Relaxed structures: amorphous C68H16Si16 at 2.042 g/cm³

A learned potential made each cell by melting and quenching, and DFT then relaxed it at 0 K.

A cell of the glass, at a fixed density (C77H18Si18), relaxed in r2SCAN+rVV10:
113
Lattice="10.561 0 0 0 10.561 0 0 0 10.561" pbc="T T T"
H 9.7 5.298 0.143
H 7.998 5.593 0.24
C 4.042 6.17 0.239
Si 8.998 9.006 0.184
Si 5.815 9.199 0.202
H 5.116 6.021 0.262
C 1.915 7.273 0.252
C 7.228 3.7 0.525
C 3.433 7.352 0.488
C 7.356 8.346 0.471
Si 1.288 10.443 0.686
C 9.105 0.172 0.813
C 5.482 0.439 0.759
Si 2.813 1.663 0.84
C 7.401 5.024 0.949
H 6.516 3.056 1.034
H 8.155 0.624 1.118
C 4.342 8.364 1.094
C 1.702 3.083 1.178
C 2.523 4.28 1.235
C 10.253 0.728 1.278
Si 1.012 8.236 1.74
C 0.513 2.969 1.995
Si 7.937 7.509 1.951
C 9.742 8.144 1.96
H 4.792 4.732 2.103
C 7.083 5.842 2.061
C 10.166 1.866 2.201
Si 4.653 1.178 2.281
C 4.299 8.63 2.433
C 2.419 4.984 2.466
H 5.369 2.458 2.578
C 0.174 4.1 2.764
C 4.81 5.519 2.856
C 1.201 4.989 3.102
C 6.066 6.02 3.084
C 9.1 1.91 3.219
Si 2.647 8.768 3.347
H 2.067 0.671 3.361
C 3.424 5.585 3.442
C 9.553 4.187 3.483
C 7.444 8.107 3.667
Si 5.698 8.796 3.683
Si 9.259 8.842 3.748
C 8.657 3.142 3.805
C 2.695 0.006 3.965
C 4.146 0.533 4.036
H 3.534 4.72 4.148
C 1.205 5.879 4.242
C 6.345 7.065 4.159
Si 8.761 0.495 4.395
C 9.446 5.189 4.432
C 2.462 6.454 4.38
H 4.116 1.5 4.572
C 5.09 10.14 4.886
H 2.256 0.03 4.974
C 7.779 3.701 4.971
C 10.507 5.95 4.975
C 2.572 7.799 4.967
C 8.388 4.956 5.289
Si 6.679 0.466 5.498
H 0.698 2.079 5.506
Si 0.913 8.6 5.732
C 6.61 3.421 5.84
Si 6.06 6.445 5.955
C 3.574 8.237 6.049
C 9.501 0.994 6.144
H 8.838 8.257 6.1
C 4.361 9.521 6.08
C 10.056 6.359 6.224
C 10.549 1.911 6.317
C 5.866 4.578 6.324
C 6.378 2.107 6.459
C 8.674 5.764 6.543
C 4.37 7.084 6.604
C 7.636 6.833 7.057
C 0.15 7.355 7.075
C 8.429 8.166 7.124
H 2.274 2.897 7.184
Si 7.549 9.794 7.242
C 8.704 0.705 7.296
C 4.959 4.345 7.394
H 8.831 5.046 7.365
C 4.256 9.99 7.415
C 0.171 2.657 7.503
Si 2.562 9.23 7.52
C 3.706 6.421 7.624
H 1 6.929 7.626
C 5.872 2.119 7.794
C 1.441 3.262 7.788
C 3.979 5.143 8.048
C 9.715 8.045 7.964
C 5.038 3.163 8.148
H 7.324 6.572 8.079
H 2.858 6.921 8.098
C 8.685 1.658 8.338
C 9.67 2.664 8.434
Si 5.722 10.029 8.555
C 1.762 4.103 8.801
C 6.257 1.299 9.048
C 3.24 4.357 9.149
C 4.112 3.136 9.221
C 10.037 8.49 9.23
C 7.644 1.903 9.298
C 9.311 3.59 9.492
C 0.894 4.969 9.614
Si 1.311 8.737 9.573
C 10.086 4.676 9.906
C 7.985 3.107 10.028
C 5.291 1.317 10.225
C 4.119 2.136 10.159
C 1.743 5.862 10.332
C 3.061 5.103 10.513

A cell of the glass, at a fixed density (C76H18Si18), relaxed in r2SCAN+rVV10:
112
Lattice="10.5318 0 0 0 10.5318 0 0 0 10.5318" pbc="T T T"
C 0.806 0.032 0.137
C 5.224 4.633 0.141
C 6.29 3.561 0.313
C 1.815 2.23 0.389
Si 7.021 0.93 0.568
C 0.524 9.255 0.599
C 2.931 5.291 0.714
Si 5.09 8.869 0.748
H 9.168 2.266 0.828
C 4.022 4.398 0.835
C 5.587 2.217 0.863
H 1.531 3.163 0.884
C 1.332 1.004 0.979
Si 3.735 2.671 1.178
C 1.093 6.668 1.242
C 6.642 9.778 1.156
C 8.436 1.933 1.58
C 1.844 5.503 1.623
Si 6.929 7.268 1.77
Si 7.264 3.361 2.041
C 0.656 8.921 1.96
C 7.386 9.002 2.093
C 0.615 7.524 2.254
H 9.306 0.139 2.463
C 1.273 0.776 2.456
C 5.723 2.392 2.453
H 3.395 0.49 2.725
C 9.26 1.196 2.739
C 1.374 4.863 2.785
C 0.137 1.668 2.946
C 2.942 2.627 2.896
C 0.908 9.901 2.896
C 2.617 1.148 3.178
Si 7.275 5.404 3.216
C 1.778 3.519 3.422
C 0.11 6.908 3.364
C 0.3 5.513 3.465
Si 5.666 0.93 3.637
C 0.465 2.798 3.599
Si 4.534 3.267 3.66
Si 7.148 9.71 3.712
H 7.494 2.554 4.136
Si 5.153 5.493 4.202
C 9.887 4.81 4.267
C 0.711 9.774 4.3
Si 8.166 1.219 4.369
C 10.029 3.477 4.402
C 9.84 7.615 4.35
H 2.076 3.809 4.451
C 8.631 5.502 4.633
C 2.521 0.906 4.651
Si 4.374 7.672 4.733
C 10.323 8.873 4.892
H 9.342 2.919 5.033
C 8.828 6.925 4.959
C 1.43 0.177 5.148
C 4.82 1.976 5.054
C 3.477 1.493 5.525
H 8.138 4.972 5.457
Si 6.453 8.564 5.527
H 6.359 3.319 5.83
C 5.832 2.404 6.134
C 8.062 7.481 6.08
H 2.238 5.558 6.214
C 9.993 9.032 6.272
C 1.121 0.271 6.519
Si 5.035 6.185 6.457
Si 7.161 1.109 6.58
H 5.227 10.273 6.735
C 6.288 9.967 6.774
C 3.083 1.657 6.856
C 9.022 8.217 6.862
H 5.346 2.692 7.072
C 0.142 9.963 7.084
C 1.891 1.137 7.327
C 2.432 5.773 7.266
Si 7.067 6.515 7.385
H 0.327 3.378 7.519
H 3.727 2.157 7.568
C 10.129 4.161 7.689
C 3.752 5.898 7.716
H 3.649 9.231 7.662
C 10.51 5.577 7.834
C 8.791 4.004 7.986
C 1.347 5.993 8.102
C 9.412 6.304 8.208
C 8.29 5.358 8.3
C 9.076 7.804 8.309
C 7.633 1.599 8.353
C 0.03 9.857 8.49
Si 6.559 9.505 8.596
C 1.53 1.273 8.706
C 7.898 3.008 8.708
C 7.501 7.848 8.747
C 3.741 9.083 8.742
C 10.056 8.649 9.047
H 2.352 3.222 9.068
C 4.002 5.896 9.11
H 2.808 8.824 9.246
C 0.751 0.237 9.276
C 7.271 0.634 9.26
C 4.903 9.177 9.41
C 1.933 2.318 9.504
C 1.611 6.307 9.461
C 7.302 3.715 9.741
C 5.3 5.694 9.727
C 7.914 5.104 9.782
C 2.871 5.893 9.962
Si 6.896 6.633 10.092
C 0.172 8.239 10.21
H 8.859 5.049 10.353
C 0.8 6.956 10.449

A cell of the glass, at a fixed density (C77H18Si18), relaxed in r2SCAN+rVV10:
113
Lattice="10.561 0 0 0 10.561 0 0 0 10.561" pbc="T T T"
Si 1.764 9.644 0.034
Si 10.345 7.933 0.11
H 9.221 4.112 0.182
Si 2.455 6.247 0.158
C 3.851 0.905 0.3
C 7.834 7.445 0.329
C 5.423 6.993 0.528
C 3.548 9.999 0.598
C 6.419 3.057 0.773
H 4.66 1.303 0.906
C 0.882 3.283 1.165
Si 10.368 10.196 1.348
C 3.347 3.615 1.416
H 1.957 6.09 1.545
C 7.976 8.156 1.495
C 5.457 7.807 1.738
C 2.073 3.353 1.949
C 9.456 8.547 1.852
Si 10.298 1.916 2.014
C 5.784 3.093 1.962
C 3.609 9.464 2.027
C 6.743 8.262 2.244
H 7.729 0.322 2.335
C 4.416 3.373 2.294
C 4.158 8.241 2.446
H 3.723 0.75 2.885
C 3.081 10.426 3.024
Si 8.036 1.561 3.108
C 6.451 2.564 3.084
H 1.563 8.209 3.207
Si 1.349 0.636 3.358
C 3.554 7.531 3.631
C 4.206 3.026 3.654
H 8.075 4.076 3.684
Si 2.336 2.824 3.773
H 10.545 4.985 3.901
C 2.166 7.673 3.933
Si 9.722 8.679 3.883
Si 7.23 8.631 4.004
H 3.291 10.083 4.047
C 5.516 2.665 4.145
H 5.225 6.277 4.186
C 0.173 10.164 4.303
C 4.211 6.579 4.437
C 8.455 4.699 4.479
C 9.725 5.153 4.588
C 6.165 9.893 4.718
H 1.604 3.641 4.772
H 6.883 7.462 4.834
C 8.277 1.404 4.917
C 1.515 7.138 5.069
C 0.003 7.418 5.321
C 5.977 2.577 5.508
C 3.591 5.943 5.538
C 10.473 0.199 5.616
C 7.634 5.198 5.582
C 5.373 10.311 5.557
C 7.34 2.092 5.734
C 9.82 6.089 5.739
C 9.367 1.024 5.786
C 2.279 6.322 5.965
Si 6.076 4.36 6.23
C 4.267 4.815 6.16
C 8.413 6.104 6.263
Si 4.513 1.987 6.652
C 3.673 3.702 6.741
C 2.771 1.138 6.849
C 0.714 10.334 6.836
Si 10.507 8.556 6.899
H 7.7 9.825 6.886
C 2.247 10.357 6.869
C 7.893 2.264 7.019
C 9.104 1.584 7.07
H 8.097 6.71 7.105
Si 0.092 5.299 7.437
C 1.861 6.068 7.413
Si 5.367 10.465 7.389
C 2.487 3.514 7.507
C 2.89 9.225 7.503
C 2.203 2.121 7.754
C 7.108 9.994 7.791
C 6.424 3.954 8.039
C 4.192 9.208 7.951
C 7.358 2.948 8.145
C 1.817 4.668 8.125
Si 1.74 7.8 8.134
C 0.192 0.216 8.273
C 9.766 1.299 8.254
H 4.544 8.38 8.568
C 9.607 5.058 8.901
Si 9.481 9.296 8.852
C 7.704 9.781 8.973
C 2.12 1.434 9.091
C 6.065 4.909 9.105
C 1.305 0.356 9.285
C 8.488 5.938 9.303
C 9.153 1.77 9.41
C 7.956 2.477 9.376
C 7.026 5.843 9.487
C 1.903 4.609 9.73
C 4.765 5.037 9.721
H 7.183 9.936 9.919
C 3.267 1.757 9.964
C 10.006 4.298 10.011
C 1.575 7.808 10.049
Si 3.494 3.67 10.127
C 8.933 6.953 10.125
H 9.535 1.467 10.372
C 7.263 2.745 10.504
C 0.733 3.972 10.473
C 6.669 6.805 10.477
H 4.149 9.369 10.482
C 4.375 6.136 10.551

A cell of the glass, at a fixed density (C76H18Si18), relaxed in r2SCAN+rVV10:
112
Lattice="10.5318 0 0 0 10.5318 0 0 0 10.5318" pbc="T T T"
Si 4.91 2.31 0.122
C 1.3 0.578 0.18
C 1.693 5.867 0.192
C 2.615 1.137 0.273
C 7.34 0.382 0.502
C 2.983 5.456 0.524
H 9.931 7.723 0.499
C 10.521 0.67 0.671
H 0.805 3.489 0.788
Si 7.69 4.163 0.827
H 0.968 8.462 0.863
C 3.306 2.023 1.082
C 0.233 7.727 1.204
C 0.856 6.329 1.351
C 5.013 8.817 1.406
H 8.389 9.28 1.464
Si 7.785 1.915 1.608
C 6.353 8.608 1.612
C 7.393 9.731 1.563
C 0.236 3.459 1.722
H 7.67 6.963 1.685
Si 9.866 5.056 1.863
C 3.229 5.628 2.042
Si 10.034 1.762 2.052
C 4.399 6.583 2.149
C 4.068 7.948 2.056
C 6.776 7.314 2.233
H 10.379 8.073 2.166
C 5.727 6.257 2.254
C 3.015 2.405 2.504
Si 6.16 4.484 2.559
C 1.864 6.258 2.622
H 4.274 10.191 2.829
C 3.022 8.495 2.862
Si 3.87 4.019 3.014
C 7.285 10.282 2.993
C 7.105 1.148 3.158
Si 1.325 3.072 3.188
C 3.275 9.884 3.153
C 2.015 7.595 3.32
Si 2.355 0.803 3.429
C 9.755 5.603 3.797
Si 7.581 7.563 4.027
Si 1.092 5.225 4.109
C 7.497 9.428 4.084
C 9.374 7.034 4.167
Si 0.303 1.22 4.3
C 6.918 4.232 4.25
C 6.833 1.618 4.46
C 1.259 7.893 4.566
H 9.387 3.041 4.704
C 6.324 2.958 4.773
Si 8.698 4.347 4.827
C 10.294 7.924 4.773
Si 6.312 5.757 5.334
C 7.687 10.022 5.35
H 3.169 8.154 5.403
C 7.004 0.748 5.573
C 2.119 8.3 5.593
H 4.631 9.328 5.633
C 5.279 3 5.68
Si 4.296 4.665 5.823
C 9.899 8.843 5.835
C 8.609 9.446 6.244
Si 1.998 4.869 6.283
C 2.147 3.035 6.42
C 4.947 8.937 6.595
C 5.212 1.961 6.653
H 5.979 8.608 6.68
C 6.352 1.085 6.795
C 8.318 4.426 6.806
C 1.727 8.899 6.804
H 8.174 3.335 6.932
C 0.308 9.134 6.871
C 6.943 5.079 7.033
C 2.917 2.326 7.089
C 4.126 1.852 7.572
C 8.762 9.899 7.595
C 9.487 4.81 7.665
C 4.582 4.998 7.685
H 8.902 6.916 7.685
C 4.167 8.941 7.687
C 2.737 9.355 7.747
H 10.22 2.828 7.948
C 5.979 4.89 8.035
C 9.634 6.198 8.047
C 10.087 9.643 7.958
C 6.673 0.619 8.097
C 10.39 3.89 8.119
C 2.131 5.158 8.23
C 7.905 10.519 8.53
C 3.562 5.118 8.663
C 4.4 1.342 8.888
C 1.065 4.256 8.876
C 0.076 6.6 8.885
H 5.778 8.137 8.885
C 2.454 10.18 8.858
C 4.763 8.53 9.025
C 5.769 0.892 9.087
H 0.122 7.628 9.206
C 10.498 10.01 9.21
C 1.147 5.716 9.349
H 1.473 3.493 9.536
H 4.172 7.702 9.451
C 1.269 10.326 9.52
C 3.409 0.449 9.691
C 8.295 0.121 9.908
Si 5.79 4.427 9.925
C 3.959 5.143 10.04
C 9.666 0.018 10.204
Si 4.714 9.816 10.427
C 5.957 0.68 10.521

A cell of the glass, at a fixed density (C77H18Si18), relaxed in r2SCAN+rVV10:
113
Lattice="10.561 0 0 0 10.561 0 0 0 10.561" pbc="T T T"
Si 4.623 5.677 0.051
C 9.513 6.723 0.338
Si 4.423 9.394 0.276
C 5.965 2.962 0.423
C 0.03 5.893 0.591
C 8.17 10.53 0.553
C 1.492 3.278 0.907
C 7.371 1.159 1.036
Si 2.64 8.151 0.981
Si 0.788 9.53 1.04
C 8.691 7.367 1.378
Si 2.739 1.809 1.451
Si 9.1 9.2 1.578
H 8.434 4.721 1.678
C 1.315 0.622 1.782
C 4.929 10.262 1.832
C 1.379 4.285 1.907
C 0.539 5.472 1.929
C 4.432 5.963 1.861
C 6.216 3.049 1.967
C 4.332 0.848 2.14
C 7.578 5.257 2.087
C 7.783 6.729 2.24
C 7.147 1.832 2.325
C 6.447 4.544 2.327
C 3.486 7.076 2.287
H 5.739 9.858 2.448
C 0.359 0.708 2.609
C 5.243 5.339 2.752
H 4.053 7.81 2.884
C 2.989 2.791 3.043
C 2.188 3.995 3.042
H 2.726 6.702 2.967
Si 4.793 2.359 3.12
C 0.407 6.146 3.17
H 10.302 6.999 3.251
C 7.143 7.46 3.319
C 8.574 9.598 3.293
C 9.918 1.086 3.503
C 8.656 0.385 3.599
C 7.461 1.257 3.7
C 7.578 8.78 3.84
H 2.663 2.152 3.886
C 2.207 4.801 4.14
C 5.23 5.923 4.115
C 6.122 7.029 4.196
C 10.263 2.116 4.328
C 1.251 5.861 4.282
H 6.29 3.489 4.576
C 5.765 2.549 4.848
H 3.069 10.082 4.861
C 6.808 1.475 4.956
C 4.194 5.833 5.036
C 6.92 9.064 5.057
C 0.084 2.917 5.209
C 3.201 4.706 5.226
C 5.944 8.034 5.213
H 3.3 1.175 5.495
C 1.358 6.587 5.591
C 3.005 0.149 5.758
C 3.892 6.994 5.792
C 2.559 7.274 6.004
C 4.823 8.043 6.013
C 0.037 8.616 5.986
C 5.053 2.844 6.104
C 0.772 9.639 6.088
C 3.897 3.699 6.166
C 7.047 0.767 6.288
C 0.356 3.657 6.296
C 7.336 9.871 6.255
C 1.593 0.125 6.352
C 0.289 7.284 6.481
H 2.394 8.209 6.525
Si 1.866 4.787 6.727
H 8.874 3.277 6.941
C 3.886 10.223 6.869
H 7.36 7.925 6.95
C 4.57 9.09 7.005
C 7.674 8.928 7.242
C 9.785 3.761 7.318
C 5.552 2.404 7.36
C 3.421 4.035 7.44
Si 9.734 5.734 7.492
H 9.676 10.261 7.54
C 6.571 1.425 7.558
H 3.865 0.307 7.745
C 0.971 7.106 7.871
Si 1.376 0.941 8.017
H 5.017 8.891 7.982
C 0.911 5.698 8.119
C 8.388 8.907 8.547
C 9.493 9.954 8.577
Si 4.492 3.193 8.682
H 3.176 5.853 8.718
Si 10.419 2.597 8.82
C 1.405 7.957 8.925
C 6.958 1.044 9.043
Si 8.652 7.043 9.153
Si 0.663 9.663 9.248
H 6.936 5.253 9.31
C 6.989 6.339 9.414
Si 8.842 0.883 9.515
Si 2.666 2.083 9.552
Si 7.076 9.641 9.742
Si 1.238 5.188 9.828
C 2.954 6.061 9.776
C 5.892 6.984 9.943
C 2.273 7.383 9.901
H 3.983 10.479 9.903
C 1.213 3.336 10.026
C 5.779 8.417 10.149
C 5.194 3.893 10.249
C 6.662 1.792 10.474

A cell of the glass, at a fixed density (C76H18Si18), relaxed in r2SCAN+rVV10:
112
Lattice="10.5318 0 0 0 10.5318 0 0 0 10.5318" pbc="T T T"
C 7.945 8.845 0.015
H 2.887 5.943 0.139
C 6.136 6.49 0.139
H 10.342 8.544 0.169
H 1.125 9.683 0.249
Si 5.654 3.676 0.286
Si 8.716 10.508 0.303
C 7.62 3.402 0.473
Si 5.123 0.748 0.89
C 0.427 9.115 0.876
Si 7.327 1.627 1.174
C 0.203 2.103 1.287
C 8.206 4.359 1.441
C 0.298 4.484 1.43
C 9.403 5.144 1.508
Si 8.14 7.77 1.53
C 4.676 9.591 1.543
Si 2.967 5.623 1.59
C 9.621 6.567 1.633
C 6.529 6.722 1.569
C 10.068 10.191 1.557
C 3.63 1.578 1.744
C 1.205 8.103 1.664
C 0.489 6.862 1.789
C 3.278 9.664 1.841
C 0.342 0.82 1.87
Si 4.028 3.417 1.985
C 2.558 8.369 2.028
C 2.785 0.529 2.084
C 0.446 3.176 2.12
C 1.173 5.565 2.164
Si 5.315 8.008 2.26
C 7.246 4.463 2.549
C 3.515 7.269 2.464
C 6.386 5.527 2.559
C 1.444 0.71 2.873
C 7.454 1.955 2.975
Si 8.592 9.672 2.995
C 7.17 3.249 3.433
C 0.884 3.046 3.456
H 1.302 10.328 3.466
C 7.512 0.67 3.611
C 1.025 5.453 3.703
C 1.523 1.882 3.796
Si 4.987 5.005 3.794
H 1.314 7.538 3.891
C 5.862 7.939 4.136
C 0.738 4.229 4.301
Si 4.096 7.114 4.273
C 0.961 6.657 4.406
C 6.798 0.2 4.761
H 9.493 2.394 4.806
C 3.7 1.951 4.926
Si 7.324 8.953 4.855
C 2.374 1.752 5.004
Si 6.161 3.406 5.009
C 4.993 1.898 5.148
Si 6.335 6.48 5.362
C 5.698 0.654 5.493
C 0.215 6.971 5.539
C 0.156 4.025 5.574
H 3.327 9.792 5.645
C 9.851 2.896 5.698
C 2.65 8.942 5.762
C 1.33 9.259 5.806
C 3.311 7.638 5.914
C 0.174 8.378 5.872
C 0.866 0.092 6.121
H 8.21 0.937 6.166
C 1.841 1.204 6.254
H 6.872 3.561 6.304
H 2.642 6.861 6.283
C 9.629 9.1 6.296
C 10.049 6.103 6.406
C 10.058 10.497 6.408
C 8.247 8.556 6.53
Si 8.315 6.635 6.741
H 2.818 3.453 6.752
C 0.344 4.879 6.788
H 1.386 5.223 6.835
C 9.045 0.959 6.878
C 9.618 2.317 6.901
Si 4.977 7.793 6.895
Si 5.338 10.205 7.123
H 3.779 5.115 7.234
C 2.511 1.514 7.447
C 3.177 2.763 7.512
H 7.825 6.079 8.032
Si 7.39 9.561 7.963
C 10.098 2.871 8.121
C 0.078 4.181 8.114
C 4.285 4.742 8.125
C 8.634 0.388 8.202
H 2.24 10.066 8.252
C 4.132 3.339 8.359
C 4.258 0.404 8.488
C 2.738 0.472 8.515
C 5.255 7.037 8.564
C 4.962 5.662 8.891
C 9.265 0.844 9.314
C 10.033 2.083 9.301
C 0.405 4.788 9.327
C 4.866 2.627 9.428
H 0.71 5.832 9.354
H 2.396 0.795 9.504
C 4.852 1.248 9.481
C 7.042 8.59 9.531
C 6.116 7.501 9.592
H 8.064 3.402 10.006
C 5.534 5.361 10.18
C 0.004 2.655 10.474
C 0.352 4.035 10.501
